Relaxed structures: amorphous Lu50La39Al11 oxide

A learned potential made each cell by melting and quenching, and DFT then relaxed it at 0 K.

A cell of the glass, with its volume free (Al4La16Lu20O60), relaxed in r2SCAN+rVV10:
100
Lattice="11.4774 0 0 0 11.4774 0 0 0 11.4774" pbc="T T T"
Al 2.725 6.801 0.058
O 2.956 1.577 0.387
La 0.216 0.572 0.468
O 8.312 4.379 0.468
O 3.068 5.132 0.454
O 10.116 8.311 0.471
O 9.709 1.721 0.61
Lu 8.78 6.559 0.701
Lu 5.052 1.354 0.936
O 1.443 7.503 1.001
Lu 10.425 3.766 1.114
O 7.502 8.211 1.295
O 8.265 10.793 1.352
O 0.847 2.718 1.461
La 3.179 9.86 1.561
O 5.554 5.528 1.894
O 10.699 5.781 1.912
O 6.813 1.778 2.191
Al 0.395 7.023 2.355
Lu 9.198 9.184 2.384
O 1.351 11.273 2.495
O 4.308 0.132 2.632
Lu 8.767 1.045 2.557
O 4.364 2.884 2.658
Lu 2.489 1.644 2.818
La 7.263 4.077 2.765
La 3.363 4.917 2.806
La 5.935 7.661 2.821
O 8.141 6.255 2.883
O 3.652 8.088 3.024
O 9.534 3.149 3.084
O 11.282 8.493 3.124
O 9.984 10.969 3.514
O 1.395 6.177 3.567
O 1.898 3.422 3.97
Lu 0.41 10.198 4.163
La 11.241 4.341 4.253
La 5.504 1.244 4.361
O 8.004 8.781 4.36
O 7.912 1.064 4.785
O 3.142 1.118 4.903
Lu 8.309 6.592 4.981
O 5.489 6.961 5.008
O 7.435 4.517 5.149
La 2.738 7.44 5.098
Lu 8.876 10.651 5.412
O 10.21 6.012 5.521
O 2.107 9.723 5.533
O 11.185 2.799 6.138
O 3.117 5.277 6.108
O 10.791 9.861 6.079
O 5.497 10.857 6.067
La 2.399 2.949 6.181
La 8.729 2.652 6.428
O 4.861 2.935 6.393
La 5.53 5.156 6.502
Lu 3.403 11.196 6.515
La 6.133 8.557 6.708
O 1.278 7.355 7.022
O 9.534 0.552 7.173
O 7.669 6.768 7.2
O 7.935 9.845 7.169
O 1.914 0.982 7.446
Lu 10.755 6.629 7.458
Lu 0.897 9.439 7.461
O 4.389 7.038 7.939
Lu 11.372 1.456 8.034
Lu 6.553 11.405 8.034
O 7.147 1.997 8.14
O 0.466 4.923 8.117
Lu 2.454 5.811 8.179
O 2.877 9.841 8.261
O 4.573 0.755 8.417
Lu 9.557 10.273 8.489
Lu 5.16 2.79 8.627
O 10.77 8.389 8.749
O 6.52 4.727 8.757
Al 7.77 6.02 8.83
O 9.882 2.882 8.878
O 5.824 9.471 8.915
O 9.474 5.592 8.958
O 0.056 10.933 8.982
O 3.341 4.005 9.168
Al 10.719 4.374 9.268
Lu 4.023 8.482 9.41
La 2.715 0.263 9.738
O 8.074 11.254 9.736
O 2.098 7.176 9.909
O 0.915 1.832 10.004
La 8.138 2.231 10.365
O 7.349 6.792 10.372
Lu 0.341 8.45 10.715
O 5.775 2.755 10.798
O 11.476 4.452 10.823
Lu 1.937 3.424 11.027
La 5.574 5.24 11.03
La 6.931 9.709 11.134
O 1.605 10.106 11.226
O 4.282 7.651 11.446
O 4.855 10.806 11.455

A cell of the glass, with its volume free (Al5La15Lu20O60), relaxed in r2SCAN+rVV10:
100
Lattice="11.3866 0 0 0 11.3866 0 0 0 11.3866" pbc="T T T"
La 8.778 1.107 0.124
O 3.113 4.369 0.069
Lu 4.797 8.525 0.053
O 1.411 0.595 0.213
La 6.987 5.189 0.208
Lu 0.06 10.295 0.245
O 10.727 2.443 1.095
O 5.281 3.323 1.073
O 6.313 7.43 1.139
O 0.077 8.347 1.134
O 9.32 6.342 1.244
O 3.372 7.036 1.276
O 0.485 4.883 1.421
Lu 3.283 0.29 1.531
Al 3.64 3.654 1.587
O 3.998 9.679 1.694
O 2.473 2.371 1.767
O 10.443 11.261 1.831
Lu 9.742 4.238 1.946
O 8.414 9.381 2.064
O 7.769 0.974 2.264
Lu 0.436 1.345 2.643
Lu 9.937 7.91 2.62
La 6.236 10.107 2.574
Lu 6.372 2.465 2.77
O 7.517 4.337 2.751
La 2.121 8.591 2.906
O 4.772 0.907 2.951
La 5.165 6.276 2.975
O 3.69 4.241 3.198
O 1.865 11.196 3.203
Lu 9.188 11.048 3.556
La 1.387 5.108 3.743
O 0.267 7.156 3.653
O 10.165 4.047 4.014
O 3.104 6.865 4.014
O 5.771 8.296 4.052
Lu 3.383 2.181 4.167
O 1.319 2.697 4.161
O 9.71 9.126 4.454
O 10.776 0.779 4.622
O 7.315 10.864 4.697
O 5.56 2.709 4.797
O 5.446 5.548 5.13
La 8.117 4.567 5.324
O 1.992 9.098 5.338
Lu 1.26 11.15 5.516
Lu 11.126 2.886 5.616
O 3.206 0.778 5.804
La 4.22 7.792 5.836
La 11.172 7.838 5.829
La 7.556 8.669 5.798
Al 5.034 4.031 5.89
O 9.062 6.523 5.971
La 5.623 0.385 6.086
O 0.611 4.875 6.093
O 9.067 2.585 6.43
O 3.438 3.419 6.418
O 5.336 9.663 6.71
O 1.088 1.72 7.045
O 11.291 10.334 7.027
O 6.243 4.002 7.142
Al 2.874 1.915 7.228
O 6.628 7.07 7.212
La 9.512 0.516 7.408
O 3.522 6.257 7.601
O 8.96 8.9 7.66
O 7.165 0.615 7.852
O 0.598 7.432 7.942
La 1.572 4.918 8.071
Lu 8.59 6.722 8.229
O 4.151 1.129 8.29
Lu 7.357 2.807 8.532
Lu 5.521 5.885 8.516
O 8.749 4.588 8.594
La 2.63 8.192 8.807
Lu 10.762 9.114 8.787
O 9.479 2.04 9.309
O 2.373 2.6 9.486
Lu 5.722 11.217 9.518
Lu 2.518 0.241 9.742
O 5.926 4.175 9.739
O 3.962 9.823 9.738
Al 9.715 3.744 9.776
O 1.18 9.87 9.768
O 7.153 6.777 9.877
O 9.933 7.406 9.899
O 11.316 4.393 10.011
O 4.329 6.81 10.168
O 6.619 1.644 10.282
Lu 4.556 2.7 10.338
O 1.711 6.541 10.28
O 9.745 10.429 10.364
O 4.179 0.711 11.031
O 6.456 9.998 11.147
Al 3.097 6.114 11.227
La 8.206 8.489 11.217
O 8.763 3.746 11.297
Lu 11.224 6.401 11.307
Lu 1.119 3.09 11.371

A cell of the glass, with its volume free (Al4La16Lu20O60), relaxed in r2SCAN+rVV10:
100
Lattice="11.5665 0 0 0 11.5665 0 0 0 11.5665" pbc="T T T"
Lu 6.657 5.26 0.037
Lu 0.424 9.432 0.203
Lu 6.566 2.024 0.276
La 3.595 7.461 0.37
O 0.456 0.014 0.455
Lu 9.793 0.498 0.49
O 5.138 3.71 0.526
O 7.606 0.029 0.666
O 11.349 5.444 0.713
La 8.574 8.586 0.744
O 8.387 6.267 0.778
O 10.907 2.54 1.012
La 2.792 0.125 1.146
La 1.568 3.686 1.104
O 5.555 8.787 1.055
O 7.914 3.423 1.213
O 2.375 9.321 1.181
O 5.138 0.654 1.351
O 5.497 6.034 1.843
O 10.795 8.548 1.891
Al 4.977 4.371 2.188
O 2.26 6.669 2.211
O 1.941 1.752 2.476
O 9.6 0.236 2.568
O 3.351 4.045 2.635
Lu 11.449 6.486 2.626
O 7.798 9.159 2.853
Lu 6.074 7.879 3.009
La 8.122 4.863 3.095
O 0.593 4.395 3.203
La 6.716 11.346 3.152
La 11.102 2.115 3.496
Lu 10.511 10.125 3.451
O 5.924 3.884 3.577
La 2.613 8.685 3.597
Lu 3.451 2.171 3.947
O 4.96 9.401 3.889
O 1.03 10.249 3.898
Lu 2.334 5.331 4.052
O 9.889 6.239 4.099
O 9.302 3.375 4.338
O 4.756 0.594 4.479
O 1.024 7.137 4.514
O 6.951 6.71 4.641
O 10.688 0.337 4.98
O 3.702 6.771 4.996
O 9.758 9.293 5.248
O 1.853 1.604 5.324
O 3.404 3.874 5.391
O 7.167 10.796 5.455
La 5.424 5.173 5.712
Lu 10.867 7.435 5.761
Lu 4.928 10.433 5.831
Lu 7.821 8.391 5.896
La 1.018 11.143 6.099
La 9.306 4.694 6.248
Lu 9.11 11.3 6.222
O 2.976 9.559 6.404
O 0.151 5.602 6.84
O 7.191 4.164 6.926
O 9.068 6.985 6.904
La 2.446 7.227 6.942
Lu 2.77 2.581 6.978
O 0.488 8.665 7.146
O 6.048 8.833 7.085
O 8.201 1.198 7.715
O 8.636 9.795 7.679
O 10.52 3.138 7.765
O 4.434 5.952 7.771
O 10.773 0.216 7.863
O 4.82 11.215 7.901
O 2.354 0.728 8.147
Al 0.179 4.417 8.13
O 4.619 2.815 8.203
O 1.808 3.826 8.336
Al 9.8 1.618 8.356
Lu 6.787 2.721 8.383
Lu 6.866 10.712 8.406
Lu 2.918 10.071 8.687
Lu 5.464 7.653 8.794
La 10.565 9.17 8.816
O 3.453 8.111 9.152
Lu 4.142 1.094 9.477
La 3.792 4.607 9.627
O 11.211 5.007 9.672
O 1.016 10.261 9.673
O 6.247 0.939 9.921
La 0.737 0.997 9.883
O 6.621 9.265 9.929
O 9.87 1.717 10.111
O 7.274 3.72 10.157
O 5.275 6.306 10.459
O 0.088 7.731 10.488
O 3.834 10.828 10.57
Al 0.463 6.086 10.782
O 2.671 2.018 10.886
O 2.184 5.642 10.915
O 9.912 10.043 11.084
La 9.681 3.954 11.262
Lu 5.799 10.531 11.463

A cell of the glass, with its volume free (Al5La15Lu20O60), relaxed in r2SCAN+rVV10:
100
Lattice="11.4314 0 0 0 11.4314 0 0 0 11.4314" pbc="T T T"
O 7.078 9.525 0.331
O 4.304 9.731 0.44
La 3.908 7.413 0.494
O 9.823 8.514 0.493
O 4.276 3.082 0.579
O 1.765 0.236 0.667
O 10.324 3.501 0.704
Lu 2.503 4.339 0.821
O 0.701 5.848 0.803
O 9.773 0.39 0.851
La 7.797 7.156 0.931
O 5.644 0.209 1.058
Lu 3.532 1.221 1.53
Lu 11.337 7.694 1.712
Lu 8.946 2.165 1.82
O 6.979 2.778 1.803
O 3.643 5.673 2.098
Al 5.129 10.113 2.124
O 1.52 2.91 2.19
O 1.882 8.333 2.216
La 8.677 10.388 2.328
Lu 11.334 4.517 2.376
La 5.53 4.296 2.582
O 5.027 8.322 2.643
O 7.181 5.914 2.812
O 3.761 10.963 2.915
O 10.244 6.316 3.142
O 8.238 8.351 3.092
O 10.822 9.359 3.128
La 1.476 10.383 3.33
O 4.205 2.564 3.373
O 9.778 3.414 3.428
O 6.346 10.414 3.593
O 8.873 0.778 3.847
O 1.282 5.06 4.027
La 3.132 6.985 3.996
Lu 8.545 5.06 4.134
Lu 2.22 3.028 4.215
Lu 6.473 8.103 4.242
Lu 9.841 8.109 4.525
O 6.653 3.936 4.947
O 2.818 9.17 4.887
O 3.122 1.079 5.069
Lu 4.363 10.693 5.072
Lu 9.982 2.2 5.214
O 5.201 6.754 5.341
Lu 7.563 11.15 5.395
Lu 4.909 2.513 5.502
O 8.227 6.701 5.524
O 3.537 4.246 5.569
O 0.645 2.418 5.674
O 8.928 9.528 5.948
O 0.729 10.847 5.862
O 5.991 9.409 6.039
O 9.76 4.151 6.128
La 0.453 5.321 6.146
O 11.178 7.602 6.125
O 5.866 0.715 6.212
Lu 6.537 5.477 6.446
O 2.628 6.829 6.458
O 8.767 1.153 6.727
Lu 1.985 0.982 6.852
La 1.619 8.889 6.948
Al 3.372 5.308 6.96
O 3.461 10.572 7.29
La 10.403 10.986 7.421
O 3.85 2.04 7.503
Lu 9.083 7.648 7.462
La 5.03 8.187 7.696
O 7.73 4.263 7.928
Al 9.449 4.484 7.865
O 1.995 4.725 7.934
O 4.847 5.412 7.92
O 10.325 5.97 8.129
O 7.075 7.047 8.134
Lu 5.044 0.321 8.274
O 9.875 9.156 8.684
O 1.078 0.274 8.791
Lu 8.094 1.977 8.826
O 9.951 3.435 9.194
O 9.719 0.633 9.336
O 2.021 8.218 9.345
La 3.591 3.309 9.423
O 5.133 9.759 9.378
O 5.981 3.194 9.574
Lu 6.573 5.315 9.587
La 1.03 6.028 9.747
O 6.815 0.314 9.82
O 4.109 0.867 10.197
La 2.591 10.445 10.214
La 8.972 10.224 10.504
O 1.517 3.336 10.559
O 3.092 5.599 10.579
La 0.098 1.576 10.797
Al 9.27 3.904 10.793
O 8.431 5.41 10.761
O 8.251 2.483 10.965
Al 5.743 10.479 10.955
O 5.882 6.515 11.224
Lu 6.15 2.008 11.364

A cell of the glass, with its volume free (Al4La16Lu20O60), relaxed in r2SCAN+rVV10:
100
Lattice="11.4926 0 0 0 11.4926 0 0 0 11.4926" pbc="T T T"
O 11.059 5.263 0.128
Lu 4.312 5.169 0.151
La 6.843 11.01 0.428
O 6.384 5.804 0.466
O 7.943 1.514 0.566
O 8.574 9.281 0.852
O 2.255 8.114 1.039
La 0.883 10.442 1.105
Lu 6.978 7.827 1.21
O 3.063 10.95 1.207
O 5.156 3.428 1.343
O 5.324 9.158 1.313
O 10.258 0.119 1.428
Lu 9.366 5.527 1.539
La 0.871 3.894 1.72
La 3.786 1.654 1.769
O 7.94 3.884 1.841
O 4.184 6.095 2.243
O 5.6 0.46 2.383
Al 2.883 7.272 2.477
Lu 6.159 4.941 2.616
O 7.728 6.402 2.712
Lu 9.553 9.865 2.679
La 8.906 1.934 2.922
O 10.387 4.031 2.909
O 10.257 7.13 2.933
Lu 4.386 10.195 2.941
O 2.465 3.108 3.21
O 1.583 6.251 3.206
O 7.686 8.772 3.336
O 0.162 9.814 3.279
O 3.078 8.532 3.726
Al 8.737 7.37 3.876
O 3.265 0.468 4.042
O 8.924 11.287 4.153
Lu 0.5 7.872 4.294
O 5.531 4.909 4.608
O 7.428 2.279 4.654
La 3.251 5.022 4.747
O 11.27 1.617 4.94
Lu 10.553 4.838 4.896
O 5.466 10.217 4.932
Lu 1.999 1.93 4.989
O 9.656 8.723 4.985
O 8.736 6.192 5.21
Lu 7.575 9.813 5.241
La 5.271 1.212 5.289
La 11.04 10.892 5.478
O 0.958 4.087 5.852
O 11.273 6.606 5.902
O 3.721 2.855 5.963
La 3.448 9.296 6.052
O 1.097 9.285 6.189
O 9.555 3.618 6.33
La 7.104 4.875 6.252
O 2.747 6.702 6.294
Lu 8.246 1.936 6.567
Lu 9.449 7.518 6.943
O 7.877 11.326 6.917
O 1.456 0.98 7.009
Lu 11.362 2.567 7.058
O 7.565 8.608 7.067
O 4.221 11.481 7.173
O 6.413 2.61 7.259
Lu 1 5.786 7.468
O 5.415 5.408 7.678
O 10.198 9.749 7.828
O 9.967 1.159 7.962
O 4.553 8.63 8.01
Al 2.794 0.488 8.138
O 8.386 5.91 8.146
Al 9.156 11.112 8.143
Lu 4.547 3.382 8.162
Lu 3.774 6.653 8.225
La 6.138 10.198 8.369
O 2.726 4.711 8.509
Lu 0.752 9.21 8.468
O 0.038 4.017 8.711
O 10.815 7.027 8.748
O 1.85 7.458 8.827
O 3.125 1.936 9.097
O 2.275 10.551 9.05
Lu 9.844 5.178 9.637
La 6.629 6.387 9.625
O 8.511 11.009 9.758
Lu 1.715 3.295 9.896
O 5.406 4.018 10.085
O 8.795 3.446 10.294
La 9.31 8.692 10.26
O 5.261 11.073 10.35
O 4.13 6.899 10.388
O 6.748 8.598 10.355
O 0.137 9.137 10.703
La 9.898 1.463 10.797
La 3.889 9.276 10.822
La 1.164 6.841 10.947
O 8.766 6.566 11.081
O 0.623 2.182 11.473
Lu 6.989 3.359 11.478
O 2.269 4.616 11.481

A cell of the glass, with its volume free (Al4La16Lu20O60), relaxed in r2SCAN+rVV10:
100
Lattice="11.5352 0 0 0 11.5352 0 0 0 11.5352" pbc="T T T"
O 8.521 5.92 0.003
La 2.262 0.402 0.151
O 6.774 11.203 0.157
Lu 10.551 6.358 0.316
La 1.524 3.945 0.371
O 5.941 8.336 0.413
Lu 10.745 10.135 0.494
Lu 7.088 4.428 0.589
La 9.809 2.46 0.652
O 3.637 5.075 0.686
O 2.754 7.884 1.012
O 5.636 2.56 1.205
O 11.061 4.5 1.391
O 3.941 10.844 1.395
Lu 4.624 6.971 1.497
Lu 7.548 9.608 1.513
O 2.675 2.148 1.772
O 0.847 10.82 1.777
O 5.889 5.371 2.117
O 10.669 7.174 2.26
Lu 4.407 3.797 2.393
O 8.257 3.846 2.434
O 9.613 10.073 2.41
O 9.893 1.414 2.559
La 2.426 9.278 2.885
Lu 5.02 0.481 3.007
O 7.51 7.888 2.976
O 6.512 10.507 3.121
O 2.16 4.157 3.408
Al 2.332 2.375 3.511
O 4.234 7.558 3.523
Lu 11.154 11.521 3.507
La 11.281 5.222 3.551
Lu 9.48 8.258 3.575
La 7.373 5.587 3.869
Lu 8.664 2.328 3.998
O 4.027 2.203 4.062
O 1.385 6.963 4.129
O 6.589 1.638 4.319
O 3.815 10.667 4.297
O 1.162 1.419 4.372
La 5.727 9.015 4.61
O 0.941 10.103 4.615
O 5.195 4.444 4.73
O 10.138 3.643 4.836
O 9.581 6.453 4.809
La 3.007 5.694 5.091
O 9.98 0.868 5.242
Al 5.553 2.683 5.34
O 9.59 9.084 5.631
O 6.883 7.118 5.741
La 0.424 8.164 5.787
Lu 11.46 2.466 5.996
Lu 2.286 11.173 6.012
O 6.992 3.412 6.378
O 1.496 4.013 6.415
La 8.681 10.994 6.434
O 6.451 10.241 6.615
O 4.648 1.924 6.774
O 2.247 7.059 6.839
Lu 8.874 7.136 6.762
La 5.901 5.491 7.098
O 1.466 1.254 7.296
O 3.815 10.351 7.254
O 1.214 9.617 7.465
Lu 2.922 2.881 7.646
O 10.85 7.107 7.708
O 3.866 4.84 7.811
O 10.434 2.819 7.916
Al 6.416 9.01 7.872
Lu 5.254 0.21 8.018
O 7.999 5.677 8.146
O 5.257 7.707 8.06
Lu 3.147 8.542 8.173
O 8.14 8.659 8.197
La 0.869 5.454 8.342
La 8.26 3.265 8.358
O 9.816 11.022 8.418
O 7.162 1.023 8.842
La 11.049 9.095 8.979
La 11.443 1.08 9.203
O 6.122 9.958 9.319
O 2.522 3.511 9.686
O 2.48 6.84 9.746
Lu 8.18 10.842 9.931
Lu 3.878 5.199 9.989
O 4.418 0.609 10.061
La 7.347 7.236 10.156
O 3 9.364 10.235
O 0.105 5.211 10.397
O 5.945 5.334 10.371
O 0.561 10.766 10.375
O 7.855 2.922 10.779
Lu 6.159 1.534 10.963
Al 2.038 8.063 10.988
O 9.653 0.314 11.131
O 0.249 8.167 11.102
O 8.91 9.085 11.118
Lu 4.867 10.044 11.102
O 0.456 2.003 11.284
